Relaxed crystal structures

BaTiO3 (I-43m), relaxed in r2SCAN:
{"group": "I-43m", "cell": {"a": 8.034}, "sites": [["Ba", "2a", 0, 0, 0], ["Ba", "6b", 0, 0.5, 0.5], ["Ti", "8c", 0.26, 0.26, 0.26], ["O", "24g", 0.2501, 0.2501, 0.4943]]}

BaTiO3 (P21/c), relaxed in r2SCAN:
{"group": "P2_1/c", "cell": {"a": 3.995, "b": 8.07, "c": 8.054, "beta": 89.86}, "sites": [["Ba", "2a", 0, 0, 0], ["Ba", "2c", 0, 0, 0.5], ["Ti", "4e", 0.5145, 0.2602, 0.2597], ["O", "4e", 0.989, 0.2459, 0.2461], ["O", "4e", 0.4999, 0.9916, 0.2501], ["O", "4e", 0.4948, 0.2501, 0.9921]]}
